Relaxed structures from a DFT study of the aqueous cleavage of the Si-Ge bond of Si(GeH3)3-GeH3 (a cluster model of SiGe) by F⁻; 3 further explicit waters

They can include metastable forms and fragments. Learned potentials proposed many of the starting structures.

The reactants' complex (1 F, 4 Ge, 18 H, 3 O and 1 Si atoms, charge -1, singlet), relaxed in B3LYP-D4 in a continuum of water:
27
pbc="F F F"
Ge -1.457 2.422 1.586
Si 0.337 0.873 1.288
Ge 1.308 1.224 -0.869
Ge 2.005 1.254 2.958
Ge -0.506 -1.35 1.535
F -0.915 -1.632 -2.522
O 1.124 -1.099 -4.022
O -2.68 0.129 -1.826
O -0.403 -3.929 -1.448
H -2.552 2.195 0.52
H -0.96 3.878 1.455
H -2.106 2.26 2.978
H 2.176 2.502 -0.847
H 2.215 0.042 -1.274
H 0.227 1.402 -1.952
H 3.183 0.27 2.796
H 2.563 2.69 2.855
H 1.417 1.068 4.374
H 0.565 -2.39 1.137
H -0.887 -1.605 3.01
H -1.759 -1.586 0.67
H 1.753 -0.642 -3.443
H 0.339 -1.287 -3.433
H -1.977 -0.539 -2.063
H -2.324 0.617 -1.069
H -0.084 -3.736 -0.554
H -0.604 -3.032 -1.84

The products' complex (1 F, 4 Ge, 18 H, 3 O and 1 Si atoms, charge -1, singlet), relaxed in B3LYP-D4 in a continuum of water:
27
pbc="F F F"
Ge -0.574 -0.821 -2.819
Si -0.911 -0.516 -0.321
Ge 0.766 -2.184 0.154
Ge -3.162 -1.362 -0.466
Ge 2.982 1.394 -0.127
F -1.138 -0.241 1.458
O -0.575 1.119 -0.542
O 0.56 0.925 3.167
O -0.395 2.98 1.559
H -0.525 -2.297 -3.342
H -1.655 -0.179 -3.759
H 0.756 -0.223 -3.394
H 1.283 -2.242 1.617
H 2.023 -2.066 -0.745
H 0.184 -3.593 -0.147
H -4.1 -0.339 -1.163
H -3.22 -2.635 -1.35
H -3.863 -1.731 0.871
H 2.481 0.413 0.943
H 2.611 0.87 -1.523
H 2.351 2.777 0.098
H 1.463 0.745 2.864
H 4.515 1.515 -0.018
H -0.577 1.697 0.254
H -0.011 0.38 2.579
H -1.256 3.241 1.918
H -0.014 2.374 2.236

An intermediate (1 F, 4 Ge, 18 H, 3 O and 1 Si atoms, charge -1, singlet), relaxed in B3LYP-D4 in a continuum of water:
27
pbc="F F F"
Ge 1.985 0.656 2.103
Si 1.104 -0.183 -0.166
Ge -0.328 -1.717 0.987
Ge 3.326 -0.863 -0.743
Ge 0.379 2.045 -0.665
F 0.484 -0.778 -1.821
O -2.03 -0.54 -2.647
O -3.136 1.684 1.194
O -3.61 -0.507 -0.419
H 2.864 -0.345 2.932
H 0.9 1.085 3.15
H 2.904 1.925 2.046
H 0.517 -2.685 1.854
H -1.27 -0.978 1.968
H -1.226 -2.598 0.082
H 4.329 0.303 -0.555
H 3.81 -1.998 0.194
H 3.508 -1.378 -2.195
H -0.365 2.679 0.539
H -0.558 2.183 -1.891
H 1.599 2.964 -0.927
H -3.031 -0.533 -1.223
H -2.222 -1.329 -3.176
H -3.258 0.903 0.603
H -2.214 1.951 1.061
H -1.09 -0.645 -2.361
H -3.368 -1.302 0.08

An intermediate (1 F, 4 Ge, 18 H, 3 O and 1 Si atoms, charge -1, singlet), relaxed in B3LYP-D4 in a continuum of water:
27
pbc="F F F"
Ge 1.125 -1.112 3.259
Si -0.474 0.298 2.164
Ge 0.321 2.482 1.581
Ge -1.842 -0.779 0.516
Ge 1.947 -0.429 -0.711
F -1.587 0.624 3.382
O -0.104 1.495 -2.682
O -1.995 -0.324 -3.505
O 0.239 -2.05 -3.376
H 1.162 -2.519 2.628
H 0.747 -1.275 4.753
H 2.544 -0.515 3.192
H 0.033 2.808 0.101
H -0.381 3.558 2.444
H 1.841 2.607 1.81
H -1.133 -1.969 -0.158
H -3.133 -1.306 1.187
H -2.265 0.217 -0.583
H 2.349 -1.857 -0.12
H 0.995 -0.068 0.55
H 3.215 0.331 -0.105
H 0.538 0.882 -2.247
H -0.38 2.09 -1.966
H -1.399 0.401 -3.194
H -2.544 -0.528 -2.732
H -0.588 -1.525 -3.459
H 0.769 -1.536 -2.731

A reactant or product on its own (4 Ge, 12 H and 1 Si atoms, singlet), relaxed in B3LYP-D4 in a continuum of water:
17
pbc="F F F"
Ge 1.841 -1.456 0.457
Si -0.002 -0.003 0.002
Ge -2.053 -1.191 0.312
Ge 0.139 0.776 -2.253
Ge 0.071 1.87 1.486
H 1.792 -1.97 1.913
H 1.818 -2.68 -0.484
H 3.182 -0.719 0.255
H -2.167 -1.719 1.758
H -2.137 -2.396 -0.649
H -3.263 -0.273 0.038
H 0.094 -0.407 -3.244
H -1.035 1.722 -2.582
H 1.457 1.546 -2.484
H 1.375 2.672 1.29
H -1.12 2.818 1.228
H 0.008 1.409 2.958
